Relaxed structures from a DFT study of gaseous SnCl4(PMe3); name: tetrachloro(trimethylphosphine)tin

They can include metastable forms and fragments. An ion may have rearranged or come apart. Learned potentials proposed many of the starting structures.

The neutral form of SnCl4(PMe3) (3 C, 4 Cl, 9 H, 1 P and 1 Sn atoms, singlet), relaxed in ωB97X-D3(BJ):
18
pbc="F F F"
Sn -1.281 -1.706 -0.788
Cl -2.544 0.004 -1.795
Cl -1.627 -2.201 1.485
Cl -2.59 -3.449 -1.587
Cl 0.702 -2.424 -1.831
C 1.541 -0.379 1.104
P 0.165 0.22 0.102
C 0.878 1.202 -1.235
C -0.784 1.355 1.136
H 1.138 -0.953 1.951
H 2.147 0.46 1.476
H 2.162 -1.045 0.49
H 1.493 0.546 -1.867
H 0.063 1.617 -1.844
H 1.496 2.018 -0.832
H -1.612 1.768 0.543
H -1.201 0.796 1.985
H -0.146 2.172 1.505

The cation of SnCl4(PMe3) (3 C, 4 Cl, 9 H, 1 P and 1 Sn atoms, charge +1, doublet), relaxed in ωB97X-D3(BJ):
18
pbc="F F F"
Sn -1.681 -2.258 -1.029
Cl -2.421 -0.203 -1.713
Cl -1.605 -2.165 1.257
Cl -2.953 -3.946 -1.788
Cl 0.496 -2.395 -1.719
C 1.63 -0.313 1.153
P 0.315 0.428 0.193
C 0.941 1.303 -1.235
C -0.748 1.458 1.197
H 1.2 -0.891 1.983
H 2.273 0.489 1.555
H 2.225 -0.977 0.511
H 1.533 0.618 -1.858
H 0.101 1.7 -1.822
H 1.579 2.136 -0.892
H -1.573 1.845 0.583
H -1.154 0.868 2.03
H -0.156 2.301 1.594

The anion of SnCl4(PMe3) (3 C, 4 Cl, 9 H, 1 P and 1 Sn atoms, charge -1, doublet), relaxed in ωB97X-D3(BJ):
18
pbc="F F F"
Sn -2.16 -0.393 -1.055
Cl -1.885 1.719 -2.376
Cl -0.914 -1.639 -2.853
Cl -2.039 -2.449 0.451
Cl -3.144 0.96 0.832
C 0.93 1.562 -0.47
P 0.12 0.03 0.054
C 0.016 0.131 1.857
C 1.314 -1.289 -0.273
H 0.26 2.404 -0.249
H 1.897 1.694 0.04
H 1.07 1.529 -1.559
H -0.62 0.984 2.127
H -0.472 -0.785 2.217
H 1.02 0.235 2.298
H 0.854 -2.24 0.029
H 1.506 -1.334 -1.354
H 2.248 -1.116 0.283

The neutral form of SnCl3(PMe3) (3 C, 3 Cl, 9 H, 1 P and 1 Sn atoms, doublet), relaxed in ωB97X-D3(BJ):
17
pbc="F F F"
Sn -0.163 1.412 -2.078
Cl -2.373 0.439 -2.346
Cl 0.11 3.309 -0.591
Cl 1.803 0.192 -2.825
C 1.573 0.227 0.879
P 0.002 -0.018 0.025
C -1.308 0.37 1.203
C -0.128 -1.777 -0.355
H 1.663 1.288 1.152
H 1.63 -0.398 1.782
H 2.392 -0.031 0.192
H -2.279 0.199 0.719
H -1.223 -0.256 2.104
H -1.232 1.432 1.477
H -1.092 -1.959 -0.85
H 0.682 -2.048 -1.047
H -0.057 -2.383 0.56

The cation of SnCl3(PMe3) (3 C, 3 Cl, 9 H, 1 P and 1 Sn atoms, charge +1, singlet), relaxed in ωB97X-D3(BJ):
17
pbc="F F F"
Sn -0.139 1.276 -1.867
Cl -2.158 0.814 -2.788
Cl 0.045 3.418 -1.146
Cl 1.602 0.622 -3.164
C 1.6 0.172 0.963
P 0.01 -0.126 0.184
C -1.321 0.329 1.298
C -0.136 -1.853 -0.285
H 1.686 1.236 1.23
H 1.687 -0.441 1.873
H 2.408 -0.092 0.265
H -2.29 0.158 0.806
H -1.264 -0.282 2.212
H -1.232 1.393 1.564
H -1.106 -2.022 -0.776
H 0.674 -2.116 -0.982
H -0.065 -2.487 0.613

The anion of SnCl3(PMe3) (3 C, 3 Cl, 9 H, 1 P and 1 Sn atoms, charge -1, singlet), relaxed in ωB97X-D3(BJ):
17
pbc="F F F"
Sn -0.37 1.679 -2.094
Cl -2.653 0.305 -1.963
Cl 0.022 3.311 -0.033
Cl 1.773 0.24 -2.788
C 1.597 0.232 0.748
P -0.011 0.056 -0.072
C -1.221 0.256 1.266
C -0.107 -1.703 -0.506
H 1.686 1.267 1.108
H 1.69 -0.473 1.59
H 2.383 0.044 0.004
H -2.223 0.083 0.849
H -1.021 -0.45 2.087
H -1.159 1.291 1.629
H -1.097 -1.893 -0.943
H 0.663 -1.909 -1.262
H 0.047 -2.338 0.381
